Relaxed structures from a DFT study of Be in place of Zn at the 180° domain wall on (21-30) in wurtzite ZnO

They can include metastable forms and reference structures, such as a clean host or a free molecule. Learned potentials proposed many of the starting structures, and made any amorphous part.

The defect with the wall at one place (BeO108Zn107), relaxed in r2SCAN+rVV10:
216
Lattice="10.3901 0 0 0 8.5351 0 -0.0003 3.0373 28.6637" pbc="T T T"
O 2.861 0.244 0.372
O 8.061 0.238 0.366
Zn 4.891 0.257 0.385
Zn 10.092 0.256 0.366
Zn 7.492 2.048 0.745
O 0.261 2.071 0.735
Zn 2.292 2.053 0.746
O 5.462 2.069 0.744
O 2.859 5.736 1.449
O 8.057 5.733 1.446
Zn 4.886 5.743 1.466
Zn 10.085 5.741 1.456
O 0.282 7.571 1.778
Zn 2.259 7.561 1.772
O 5.481 7.569 1.787
Zn 7.458 7.559 1.77
O 2.879 2.684 2.495
Zn 4.853 2.687 2.49
O 8.075 2.682 2.494
Zn 10.049 2.686 2.486
Zn 2.256 4.514 2.842
Zn 7.453 4.513 2.84
O 0.281 4.515 2.85
O 5.478 4.514 2.854
O 2.875 8.171 3.546
O 8.071 8.17 3.544
Zn 10.044 8.177 3.548
Zn 4.849 8.177 3.553
O 0.278 1.471 3.909
Zn 2.252 1.464 3.909
O 5.473 1.471 3.91
Zn 7.447 1.463 3.908
O 2.875 5.121 4.611
Zn 4.848 5.124 4.616
O 8.071 5.12 4.609
Zn 10.044 5.124 4.615
O 0.277 6.957 4.963
Zn 2.252 6.954 4.959
O 5.473 6.956 4.962
Zn 7.449 6.953 4.958
O 2.875 2.072 5.673
Zn 4.851 2.074 5.676
O 8.071 2.071 5.672
Zn 10.046 2.074 5.676
O 0.277 3.908 6.027
Zn 2.25 3.904 6.019
O 5.473 3.907 6.025
Zn 7.446 3.903 6.018
O 2.875 7.556 6.726
Zn 4.849 7.562 6.726
O 8.071 7.555 6.726
Zn 10.045 7.562 6.73
Zn 2.25 0.85 7.081
Zn 7.445 0.849 7.08
O 0.277 0.857 7.091
O 5.472 0.855 7.088
O 2.878 4.514 7.783
Zn 4.853 4.514 7.793
O 8.074 4.513 7.781
Zn 10.049 4.513 7.797
O 0.279 6.345 8.15
Zn 2.254 6.341 8.147
O 5.477 6.344 8.141
Zn 7.451 6.34 8.148
O 2.879 1.461 8.847
O 8.076 1.458 8.846
Zn 4.856 1.469 8.86
Zn 10.053 1.469 8.865
O 0.257 3.296 9.197
Zn 2.285 3.288 9.173
O 5.457 3.293 9.186
Zn 7.484 3.285 9.17
O 2.859 6.958 9.896
Zn 4.889 6.976 9.89
O 8.06 6.952 9.899
Zn 10.091 6.971 9.906
Zn 2.291 8.772 10.249
Zn 7.492 8.767 10.247
O 0.26 8.787 10.27
O 5.462 8.785 10.258
O 2.33 3.899 11.041
Zn 5.496 3.913 11.049
O 7.527 3.895 11.04
Zn 0.302 3.915 11.064
Zn 2.894 5.71 11.417
O 4.927 5.725 11.408
Zn 8.095 5.704 11.418
O 10.125 5.729 11.436
Zn 0.308 9.395 12.141
O 2.334 9.39 12.113
Zn 5.502 9.394 12.126
O 7.531 9.385 12.112
Zn 2.933 2.679 12.439
O 4.909 2.685 12.447
Zn 8.131 2.675 12.436
O 10.107 2.69 12.47
Zn 0.334 6.339 13.197
O 2.309 6.338 13.166
Zn 5.536 6.342 13.156
O 7.512 6.337 13.17
Zn 2.932 8.17 13.508
O 4.908 8.168 13.515
Zn 8.135 8.17 13.51
O 10.109 8.177 13.54
Zn 0.348 3.299 14.236
O 2.318 3.292 14.209
Zn 5.54 3.295 14.211
O 7.513 3.289 14.207
Zn 2.942 5.118 14.577
O 4.917 5.122 14.57
Zn 8.137 5.113 14.579
O 10.111 5.121 14.63
Zn 0.341 8.797 15.309
O 2.314 8.783 15.273
Zn 5.537 8.78 15.277
O 7.51 8.78 15.276
Zn 2.939 2.079 15.625
O 4.916 2.076 15.621
Zn 8.136 2.077 15.622
O 10.112 2.103 15.67
O 2.305 5.728 16.33
Zn 5.538 5.709 16.341
Zn 0.335 5.71 16.412
O 7.519 5.703 16.35
O 4.92 7.547 16.674
Zn 8.123 7.548 16.674
O 10.093 7.549 16.682
Zn 2.945 7.554 16.668
Zn 0.333 2.711 17.447
O 2.304 2.674 17.385
Zn 5.541 2.698 17.381
O 7.523 2.703 17.385
O 4.846 4.505 17.735
Zn 2.868 4.515 17.769
Zn 8.208 4.513 17.763
O 10.192 4.57 17.963
Zn 5.535 8.147 18.445
O 2.305 8.156 18.424
Zn 0.335 8.095 18.458
O 7.516 8.142 18.45
O 10.097 9.936 18.782
Zn 2.948 9.976 18.773
O 4.925 9.987 18.773
Zn 8.123 9.98 18.774
Be 0.356 5.109 19.473
O 2.045 5.115 19.474
Zn 5.523 5.117 19.473
O 7.471 5.118 19.471
O 10.191 6.689 19.775
Zn 2.867 6.889 19.815
O 4.844 6.925 19.822
Zn 8.209 6.897 19.813
O 2.307 10.609 20.519
Zn 5.541 10.63 20.529
O 7.522 10.641 20.528
Zn 0.338 10.67 20.494
O 10.192 4.05 20.677
Zn 2.872 3.927 20.832
Zn 8.208 3.926 20.836
O 4.848 3.905 20.86
Zn 0.333 7.524 21.513
O 7.523 7.552 21.541
O 2.303 7.556 21.574
Zn 5.541 7.552 21.552
Zn 2.943 9.381 21.911
O 4.92 9.382 21.917
Zn 8.136 9.383 21.91
O 10.115 9.38 21.862
Zn 0.338 4.537 22.537
O 2.307 4.52 22.617
Zn 5.539 4.505 22.602
O 7.52 4.505 22.589
Zn 2.947 6.342 22.977
O 4.923 6.337 22.972
Zn 8.123 6.339 22.971
O 10.095 6.349 22.959
Zn 0.342 9.985 23.642
O 2.316 9.993 23.674
Zn 5.538 9.992 23.682
O 7.515 9.988 23.673
O 10.115 3.3 23.95
Zn 2.942 3.291 24.006
O 4.917 3.292 24.018
Zn 8.139 3.288 24.002
O 2.316 6.946 24.736
Zn 5.535 6.948 24.736
O 7.508 6.943 24.732
Zn 0.344 6.95 24.716
Zn 2.94 8.775 25.084
O 4.912 8.776 25.092
Zn 8.14 8.769 25.082
O 10.112 8.783 25.069
Zn 0.333 3.893 25.741
O 2.308 3.897 25.771
Zn 5.534 3.897 25.786
O 7.511 3.897 25.765
Zn 2.934 5.721 26.147
O 4.909 5.724 26.144
Zn 8.135 5.721 26.144
O 10.108 5.723 26.125
Zn 0.334 9.391 26.847
O 2.309 9.382 26.849
O 7.506 9.379 26.845
Zn 5.529 9.39 26.863
Zn 2.9 11.211 27.165
O 4.93 11.215 27.183
Zn 8.098 11.206 27.159
O 10.126 11.221 27.157
O 2.33 6.342 27.894
O 7.527 6.338 27.892
Zn 0.301 6.356 27.877
Zn 5.496 6.359 27.892
Zn 2.897 8.156 28.247
Zn 8.093 8.152 28.245
O 10.124 8.17 28.248
O 4.928 8.169 28.261

The defect with the wall at one place (BeO108Zn107), relaxed in r2SCAN+rVV10:
216
Lattice="10.3901 0 0 0 8.5351 0 -0.0003 3.0373 28.6637" pbc="T T T"
O 2.858 0.243 0.406
O 8.055 0.246 0.408
Zn 4.889 0.26 0.416
Zn 10.083 0.263 0.431
O 0.26 2.076 0.803
Zn 2.29 2.052 0.785
O 5.458 2.073 0.775
Zn 7.491 2.057 0.783
O 2.854 5.733 1.479
Zn 4.883 5.742 1.493
O 8.051 5.737 1.48
Zn 10.077 5.743 1.507
O 0.278 7.572 1.836
Zn 2.255 7.557 1.804
O 5.476 7.568 1.814
Zn 7.452 7.561 1.806
O 2.873 2.685 2.536
Zn 4.849 2.689 2.523
O 8.077 2.686 2.533
Zn 10.051 2.687 2.564
O 0.277 4.524 2.907
Zn 2.251 4.518 2.877
O 5.477 4.515 2.881
Zn 7.453 4.517 2.875
O 2.873 8.171 3.574
Zn 4.845 8.177 3.578
O 8.067 8.175 3.576
Zn 10.038 8.181 3.603
Zn 2.249 1.461 3.945
O 5.469 1.469 3.937
Zn 7.444 1.465 3.944
O 0.274 1.469 3.997
O 2.875 5.128 4.643
Zn 4.849 5.127 4.643
O 8.072 5.13 4.64
Zn 10.045 5.145 4.676
O 0.274 6.986 5.038
Zn 2.25 6.959 4.989
O 5.47 6.959 4.988
Zn 7.447 6.961 4.992
O 2.866 2.051 5.717
Zn 4.848 2.057 5.708
O 8.08 2.075 5.696
Zn 10.05 2.057 5.779
O 0.293 3.896 6.049
Zn 2.263 3.896 6.041
O 5.466 3.895 6.041
Zn 7.441 3.901 6.035
Zn 4.845 7.581 6.747
O 2.862 7.586 6.752
O 8.082 7.557 6.752
Zn 10.052 7.595 6.814
Zn 2.178 0.861 7.13
O 5.539 0.852 7.101
Zn 7.517 0.863 7.136
O 0.194 0.918 7.331
Zn 10.051 4.442 7.824
O 2.87 4.489 7.817
Zn 4.851 4.495 7.811
O 8.081 4.504 7.791
O 0.289 6.284 8.149
Zn 2.263 6.327 8.141
O 5.46 6.335 8.14
Zn 7.437 6.323 8.14
O 2.914 1.466 8.838
Zn 4.863 1.465 8.839
O 8.342 1.463 8.84
Be 10.031 1.457 8.839
O 0.195 3.036 9.141
Zn 2.177 3.245 9.179
Zn 7.519 3.236 9.182
O 5.542 3.273 9.189
O 2.864 6.988 9.895
Zn 4.845 6.978 9.895
O 8.079 6.957 9.886
Zn 10.048 7.018 9.86
O 0.194 8.933 10.043
Zn 2.178 8.808 10.202
O 5.538 8.787 10.227
Zn 7.514 8.811 10.198
O 2.863 3.9 10.908
Zn 4.845 3.9 10.919
O 8.083 3.904 10.941
Zn 10.053 3.871 10.878
O 0.27 5.727 11.229
Zn 2.249 5.731 11.276
O 5.465 5.73 11.284
Zn 7.443 5.729 11.278
Zn 10.048 9.42 11.901
O 2.865 9.388 11.956
Zn 4.846 9.388 11.969
O 8.079 9.403 11.984
O 0.29 2.696 12.325
Zn 2.262 2.687 12.337
O 5.463 2.685 12.339
Zn 7.438 2.689 12.343
O 2.87 6.336 13.04
Zn 4.847 6.34 13.049
O 8.07 6.34 13.041
Zn 10.043 6.332 13.008
O 0.271 8.183 13.316
Zn 2.246 8.171 13.369
O 5.468 8.175 13.384
Zn 7.444 8.174 13.372
O 2.877 3.29 14.099
Zn 4.85 3.296 14.103
O 8.069 3.293 14.103
Zn 10.041 3.297 14.082
O 0.273 5.13 14.436
Zn 2.245 5.117 14.449
O 5.472 5.124 14.459
Zn 7.445 5.123 14.45
O 2.874 8.779 15.132
O 8.077 8.78 15.138
Zn 10.052 8.776 15.107
Zn 4.851 8.78 15.153
O 0.277 2.07 15.492
Zn 2.25 2.069 15.511
O 5.476 2.072 15.511
Zn 7.451 2.068 15.514
O 2.879 5.726 16.212
Zn 4.856 5.737 16.23
O 8.075 5.73 16.216
Zn 10.051 5.739 16.214
O 0.259 7.568 16.523
Zn 2.287 7.554 16.526
O 5.455 7.562 16.549
Zn 7.485 7.559 16.531
Zn 10.084 2.704 17.244
O 2.857 2.685 17.258
Zn 4.889 2.706 17.259
O 8.055 2.689 17.261
O 0.261 4.518 17.615
Zn 2.291 4.5 17.612
O 5.457 4.517 17.628
Zn 7.488 4.503 17.614
Zn 0.293 8.176 18.396
O 2.324 8.158 18.396
Zn 5.495 8.177 18.415
O 7.524 8.163 18.403
Zn 2.893 9.968 18.775
O 4.923 9.989 18.774
Zn 8.093 9.973 18.777
O 10.124 9.99 18.765
Zn 0.3 5.125 19.487
O 2.329 5.118 19.476
Zn 5.498 5.127 19.496
O 7.526 5.12 19.48
Zn 2.927 6.943 19.8
Zn 8.126 6.945 19.803
O 4.904 6.954 19.817
O 10.103 6.955 19.808
Zn 0.336 10.605 20.517
O 2.31 10.602 20.524
Zn 5.531 10.606 20.521
O 7.506 10.603 20.526
Zn 2.932 3.898 20.871
O 4.907 3.898 20.884
Zn 8.129 3.899 20.873
O 10.104 3.899 20.881
Zn 0.341 7.561 21.579
O 2.314 7.555 21.575
Zn 5.536 7.562 21.583
O 7.51 7.556 21.577
Zn 2.937 9.383 21.939
O 4.911 9.39 21.941
Zn 8.133 9.384 21.939
O 10.107 9.39 21.939
Zn 0.341 4.508 22.646
O 2.314 4.504 22.64
Zn 5.536 4.509 22.647
O 7.509 4.505 22.641
Zn 2.935 6.338 22.989
O 4.911 6.341 22.993
Zn 8.132 6.338 22.989
O 10.108 6.342 22.993
Zn 0.338 9.994 23.707
O 2.314 9.99 23.703
Zn 5.534 9.994 23.706
O 7.509 9.991 23.703
Zn 2.939 3.288 24.048
Zn 8.135 3.288 24.05
O 4.912 3.292 24.056
O 10.108 3.292 24.058
Zn 0.34 6.947 24.761
O 2.314 6.94 24.756
Zn 5.535 6.947 24.757
O 7.51 6.941 24.756
Zn 2.939 8.768 25.111
O 4.912 8.775 25.118
Zn 8.135 8.769 25.112
O 10.108 8.776 25.122
Zn 0.336 3.898 25.827
O 2.31 3.897 25.812
Zn 5.532 3.898 25.823
O 7.507 3.898 25.813
Zn 2.933 5.725 26.178
O 4.908 5.729 26.171
Zn 8.131 5.726 26.177
O 10.105 5.73 26.18
Zn 0.332 9.389 26.896
O 2.308 9.377 26.877
Zn 5.529 9.389 26.89
O 7.505 9.381 26.878
Zn 2.9 11.204 27.201
O 4.928 11.213 27.216
Zn 8.099 11.207 27.204
O 10.128 11.215 27.228
O 2.324 6.337 27.929
O 7.526 6.343 27.927
Zn 0.294 6.356 27.937
Zn 5.496 6.36 27.92
Zn 2.893 8.151 28.278
O 4.923 8.17 28.288
Zn 8.094 8.157 28.28
O 10.124 8.172 28.3

The defect with the wall at one place (BeO108Zn107), relaxed in r2SCAN+rVV10:
216
Lattice="10.3901 0 0 0 8.5351 0 -0.0003 3.0373 28.6637" pbc="T T T"
O 2.858 0.241 0.388
O 8.055 0.241 0.386
Zn 4.889 0.258 0.4
Zn 10.085 0.257 0.4
O 0.259 2.072 0.758
Zn 2.29 2.051 0.761
O 5.457 2.071 0.756
Zn 7.487 2.051 0.76
O 2.854 5.734 1.464
Zn 4.882 5.743 1.48
O 8.051 5.734 1.463
Zn 10.078 5.741 1.483
O 0.279 7.57 1.806
Zn 2.255 7.559 1.79
O 5.475 7.569 1.802
Zn 7.452 7.559 1.788
O 2.874 2.684 2.511
Zn 4.848 2.688 2.505
O 8.07 2.684 2.509
Zn 10.045 2.687 2.509
O 0.276 4.515 2.878
Zn 2.251 4.514 2.86
O 5.473 4.515 2.869
Zn 7.448 4.514 2.858
O 2.87 8.173 3.562
Zn 4.843 8.179 3.568
O 8.066 8.173 3.561
Zn 10.039 8.179 3.574
O 0.272 1.474 3.933
Zn 2.246 1.466 3.926
O 5.468 1.472 3.925
Zn 7.442 1.465 3.923
O 2.869 5.119 4.629
Zn 4.843 5.123 4.633
O 8.067 5.119 4.627
Zn 10.039 5.121 4.647
O 0.272 6.956 4.984
Zn 2.247 6.953 4.973
O 5.468 6.956 4.974
Zn 7.444 6.952 4.971
O 2.869 2.075 5.689
Zn 4.845 2.078 5.69
O 8.065 2.074 5.686
Zn 10.04 2.079 5.701
Zn 2.243 3.906 6.04
O 5.467 3.909 6.043
Zn 7.441 3.905 6.04
O 0.27 3.911 6.068
O 2.869 7.557 6.738
Zn 4.843 7.563 6.737
O 8.066 7.556 6.736
Zn 10.039 7.564 6.75
Zn 7.436 0.848 7.089
O 0.273 0.858 7.114
Zn 2.246 0.85 7.096
O 5.463 0.856 7.1
O 2.868 4.513 7.807
Zn 4.844 4.513 7.813
O 8.073 4.514 7.802
Zn 10.048 4.515 7.847
O 5.472 6.344 8.148
Zn 2.249 6.345 8.16
Zn 7.446 6.341 8.156
O 0.275 6.354 8.173
O 8.074 1.456 8.849
O 2.867 1.463 8.864
Zn 4.844 1.471 8.872
Zn 10.047 1.469 8.885
Zn 2.266 3.287 9.195
O 5.457 3.29 9.199
Zn 7.482 3.279 9.184
O 0.237 3.293 9.259
O 2.862 6.973 9.903
Zn 4.894 6.985 9.896
O 8.051 6.958 9.905
Zn 10.086 6.991 9.927
O 0.238 8.812 10.32
Zn 2.272 8.778 10.269
O 5.465 8.793 10.268
Zn 7.493 8.774 10.255
Zn 0.308 3.884 11.145
O 2.327 3.898 11.057
Zn 5.494 3.892 11.068
O 7.536 3.863 11.063
Zn 2.908 5.705 11.401
O 4.94 5.716 11.397
Zn 8.082 5.688 11.401
O 10.107 5.705 11.41
O 2.328 9.386 12.13
Zn 5.508 9.414 12.131
O 7.549 9.41 12.115
Zn 0.311 9.429 12.2
Zn 2.87 2.685 12.484
O 4.848 2.682 12.456
Zn 8.207 2.678 12.465
O 10.193 2.744 12.686
O 2.307 6.33 13.145
Zn 0.337 6.269 13.167
Zn 5.539 6.322 13.153
O 7.518 6.312 13.165
Zn 2.953 8.145 13.494
Zn 8.126 8.149 13.485
O 10.1 8.106 13.508
O 4.929 8.156 13.499
Be 0.363 3.286 14.198
O 2.05 3.289 14.196
Zn 5.534 3.296 14.195
O 7.48 3.29 14.185
O 10.198 4.863 14.494
Zn 2.873 5.059 14.535
O 4.85 5.101 14.538
Zn 8.217 5.067 14.528
Zn 0.345 8.842 15.219
O 2.313 8.781 15.243
O 7.53 8.81 15.246
Zn 5.551 8.803 15.253
O 10.198 2.222 15.397
Zn 8.213 2.097 15.55
Zn 2.878 2.099 15.551
O 4.855 2.078 15.578
Zn 0.34 5.695 16.23
O 2.31 5.729 16.294
Zn 5.547 5.724 16.268
O 7.529 5.723 16.256
O 10.121 7.55 16.583
Zn 2.95 7.553 16.632
O 4.927 7.553 16.636
Zn 8.143 7.554 16.627
Zn 0.344 2.708 17.257
O 2.313 2.691 17.339
Zn 5.546 2.677 17.322
O 7.527 2.676 17.308
Zn 2.954 4.513 17.695
O 4.929 4.509 17.689
Zn 8.129 4.511 17.687
O 10.101 4.52 17.677
Zn 0.349 8.157 18.359
O 2.322 8.166 18.393
Zn 5.546 8.164 18.398
O 7.522 8.161 18.39
Zn 2.946 9.998 18.732
O 4.923 9.998 18.739
Zn 8.143 9.996 18.727
O 10.12 10.005 18.673
Zn 0.349 5.12 19.435
O 7.514 5.118 19.449
O 2.322 5.12 19.454
Zn 5.54 5.118 19.454
O 4.918 6.949 19.809
Zn 8.143 6.947 19.804
Zn 2.943 6.951 19.806
O 10.117 6.955 19.787
Zn 0.342 10.599 20.459
O 2.317 10.6 20.498
Zn 5.544 10.603 20.504
O 7.521 10.601 20.492
O 10.116 3.895 20.844
Zn 2.942 3.894 20.859
O 4.917 3.896 20.862
Zn 8.142 3.896 20.855
Zn 0.346 7.558 21.555
O 2.32 7.556 21.568
Zn 5.542 7.558 21.571
O 7.517 7.556 21.565
Zn 2.941 9.389 21.915
O 4.918 9.39 21.919
Zn 8.141 9.388 21.913
O 10.116 9.395 21.894
Zn 0.344 4.503 22.61
O 2.318 4.505 22.62
Zn 5.54 4.506 22.623
O 7.515 4.505 22.617
Zn 2.942 6.335 22.978
O 4.917 6.337 22.98
Zn 8.139 6.335 22.976
O 10.114 6.338 22.968
Zn 0.342 9.994 23.669
O 2.317 9.991 23.681
Zn 5.539 9.994 23.686
O 7.515 9.991 23.678
Zn 2.943 3.287 24.03
O 4.916 3.291 24.036
Zn 8.139 3.288 24.028
O 10.112 3.291 24.027
Zn 0.344 6.946 24.734
O 2.317 6.941 24.741
Zn 5.539 6.947 24.743
O 7.513 6.94 24.739
Zn 2.941 8.77 25.091
O 4.915 8.776 25.099
Zn 8.139 8.77 25.089
O 10.112 8.778 25.088
Zn 0.338 3.897 25.799
O 2.312 3.897 25.792
Zn 5.533 3.898 25.805
O 7.508 3.897 25.79
Zn 2.936 5.724 26.16
O 4.91 5.728 26.155
Zn 8.132 5.724 26.159
O 10.107 5.729 26.15
Zn 0.332 9.387 26.866
O 2.309 9.378 26.857
Zn 5.529 9.388 26.872
O 7.506 9.377 26.855
Zn 2.901 11.204 27.182
O 4.929 11.213 27.199
Zn 8.098 11.205 27.181
O 10.126 11.213 27.196
O 2.328 6.341 27.908
O 7.525 6.341 27.907
Zn 0.298 6.36 27.903
Zn 5.494 6.361 27.904
Zn 2.894 8.155 28.261
O 4.925 8.172 28.273
Zn 8.092 8.155 28.261
O 10.123 8.173 28.273

The defect with the wall at one place (BeO108Zn107), relaxed in r2SCAN+rVV10:
216
Lattice="10.3901 0 0 0 8.5351 0 -0.0003 3.0373 28.6637" pbc="T T T"
O 2.86 0.241 0.388
O 8.056 0.24 0.388
Zn 4.891 0.257 0.401
Zn 10.087 0.256 0.4
O 0.261 2.072 0.755
Zn 2.292 2.052 0.758
O 5.459 2.071 0.754
Zn 7.489 2.051 0.759
O 2.856 5.734 1.464
Zn 4.885 5.741 1.482
O 8.053 5.733 1.466
Zn 10.081 5.74 1.484
O 0.281 7.569 1.806
Zn 2.258 7.559 1.79
O 5.478 7.568 1.804
Zn 7.455 7.558 1.791
O 2.877 2.685 2.507
Zn 4.851 2.688 2.503
O 8.073 2.685 2.508
Zn 10.047 2.688 2.506
O 0.279 4.516 2.88
Zn 2.254 4.515 2.861
O 5.476 4.514 2.872
Zn 7.451 4.514 2.864
O 2.873 8.172 3.562
Zn 4.847 8.177 3.57
O 8.069 8.171 3.564
Zn 10.042 8.178 3.575
O 0.275 1.474 3.928
Zn 2.249 1.466 3.92
O 5.471 1.471 3.92
Zn 7.445 1.465 3.921
O 2.873 5.12 4.63
Zn 4.847 5.123 4.637
O 8.069 5.118 4.634
Zn 10.043 5.122 4.648
O 0.275 6.957 4.986
Zn 2.251 6.954 4.974
O 5.472 6.955 4.978
Zn 7.447 6.952 4.976
O 2.872 2.078 5.682
Zn 4.847 2.077 5.683
O 8.07 2.074 5.682
Zn 10.044 2.08 5.694
Zn 2.247 3.907 6.044
O 5.473 3.905 6.047
O 0.273 3.91 6.07
Zn 7.449 3.903 6.052
O 2.873 7.56 6.739
Zn 4.849 7.56 6.746
O 8.069 7.556 6.744
Zn 10.044 7.562 6.754
O 0.276 0.861 7.107
Zn 2.249 0.855 7.089
O 5.468 0.858 7.093
Zn 7.441 0.853 7.087
O 2.876 4.513 7.807
Zn 4.852 4.511 7.812
O 8.07 4.504 7.818
Zn 10.043 4.517 7.844
Zn 2.248 6.343 8.151
O 5.471 6.343 8.157
Zn 7.444 6.336 8.154
O 0.276 6.354 8.176
O 8.069 1.461 8.848
O 2.875 1.467 8.853
Zn 4.851 1.463 8.863
Zn 10.042 1.47 8.872
Zn 2.247 3.291 9.213
O 5.48 3.29 9.225
Zn 7.457 3.286 9.243
O 0.275 3.292 9.261
O 8.072 6.939 9.922
O 2.882 6.968 9.91
Zn 4.861 6.955 9.933
Zn 10.047 6.976 9.95
Zn 2.264 8.786 10.246
Zn 7.485 8.768 10.238
O 0.232 8.811 10.302
O 5.461 8.778 10.253
O 2.829 3.921 10.965
Zn 4.853 3.916 10.964
O 8.111 3.876 10.986
Zn 10.14 3.897 11.048
O 0.258 5.738 11.324
Zn 2.281 5.744 11.298
O 5.474 5.715 11.313
Zn 7.504 5.687 11.308
O 2.315 9.388 12.111
Zn 5.491 9.417 12.109
O 7.534 9.396 12.102
Zn 0.297 9.438 12.177
Zn 8.161 2.641 12.509
Zn 2.805 2.684 12.496
O 4.838 2.662 12.475
O 10.205 2.743 12.686
Zn 0.303 6.28 13.211
O 2.327 6.34 13.165
Zn 5.504 6.325 13.182
O 7.54 6.307 13.177
Zn 8.117 8.139 13.477
O 10.092 8.116 13.496
Zn 2.948 8.153 13.48
O 4.924 8.158 13.49
Be 0.355 3.285 14.182
O 2.042 3.296 14.199
Zn 5.518 3.29 14.187
O 7.465 3.288 14.197
O 10.188 4.863 14.494
Zn 2.869 5.066 14.532
O 4.846 5.097 14.543
Zn 8.207 5.065 14.526
Zn 0.342 8.848 15.21
O 2.309 8.788 15.235
Zn 5.546 8.807 15.246
O 7.525 8.811 15.24
O 10.192 2.225 15.396
Zn 2.876 2.102 15.554
O 4.851 2.078 15.584
Zn 8.21 2.093 15.56
Zn 0.337 5.694 16.235
O 2.306 5.729 16.296
Zn 5.547 5.724 16.274
O 7.527 5.722 16.261
Zn 2.945 7.557 16.622
O 4.923 7.554 16.63
Zn 8.138 7.555 16.621
O 10.118 7.552 16.574
Zn 0.34 2.708 17.256
O 2.309 2.693 17.34
Zn 5.543 2.677 17.324
O 7.524 2.675 17.313
Zn 2.951 4.515 17.696
O 4.926 4.509 17.692
Zn 8.126 4.511 17.691
O 10.098 4.52 17.679
Zn 0.347 8.157 18.352
O 2.319 8.166 18.387
Zn 5.543 8.164 18.393
O 7.519 8.161 18.386
Zn 2.943 9.998 18.731
O 4.92 9.996 18.741
Zn 8.141 9.994 18.73
O 10.118 10.005 18.672
Zn 0.347 5.12 19.436
O 2.32 5.121 19.456
Zn 5.537 5.119 19.457
O 7.511 5.118 19.452
Zn 8.141 6.948 19.802
Zn 2.941 6.953 19.801
O 4.916 6.95 19.806
O 10.115 6.957 19.783
Zn 0.341 10.598 20.458
O 2.315 10.6 20.497
Zn 5.542 10.602 20.504
O 7.519 10.6 20.494
O 10.114 3.894 20.844
Zn 2.94 3.894 20.859
O 4.915 3.896 20.863
Zn 8.14 3.896 20.857
Zn 0.345 7.559 21.552
O 2.318 7.556 21.566
Zn 5.54 7.558 21.569
O 7.515 7.556 21.564
Zn 2.94 9.389 21.914
O 4.916 9.389 21.92
Zn 8.139 9.387 21.914
O 10.115 9.395 21.894
Zn 0.343 4.503 22.61
O 2.317 4.505 22.621
Zn 5.539 4.506 22.624
O 7.514 4.504 22.618
Zn 2.941 6.336 22.975
O 4.916 6.337 22.979
Zn 8.138 6.335 22.975
O 10.113 6.338 22.965
Zn 0.341 9.993 23.669
O 2.317 9.991 23.681
Zn 5.538 9.993 23.687
O 7.515 9.99 23.679
Zn 2.942 3.287 24.03
O 4.916 3.291 24.036
Zn 8.139 3.287 24.029
O 10.111 3.291 24.027
Zn 0.344 6.946 24.732
O 2.317 6.941 24.739
Zn 5.539 6.947 24.741
O 7.513 6.941 24.738
Zn 2.942 8.77 25.09
O 4.915 8.776 25.099
Zn 8.139 8.77 25.09
O 10.112 8.777 25.088
Zn 0.338 3.896 25.798
O 2.313 3.897 25.792
Zn 5.534 3.897 25.805
O 7.509 3.897 25.791
O 10.107 5.729 26.148
Zn 2.937 5.725 26.158
O 4.911 5.728 26.154
Zn 8.133 5.724 26.158
Zn 0.333 9.387 26.866
O 2.31 9.378 26.857
Zn 5.53 9.388 26.873
O 7.507 9.377 26.857
Zn 2.902 11.204 27.182
O 4.931 11.212 27.199
Zn 8.099 11.204 27.182
O 10.127 11.213 27.196
O 2.329 6.342 27.906
O 7.526 6.341 27.906
Zn 0.299 6.361 27.9
Zn 5.496 6.361 27.903
Zn 2.896 8.155 28.262
O 4.927 8.171 28.275
Zn 8.093 8.155 28.263
O 10.124 8.173 28.274
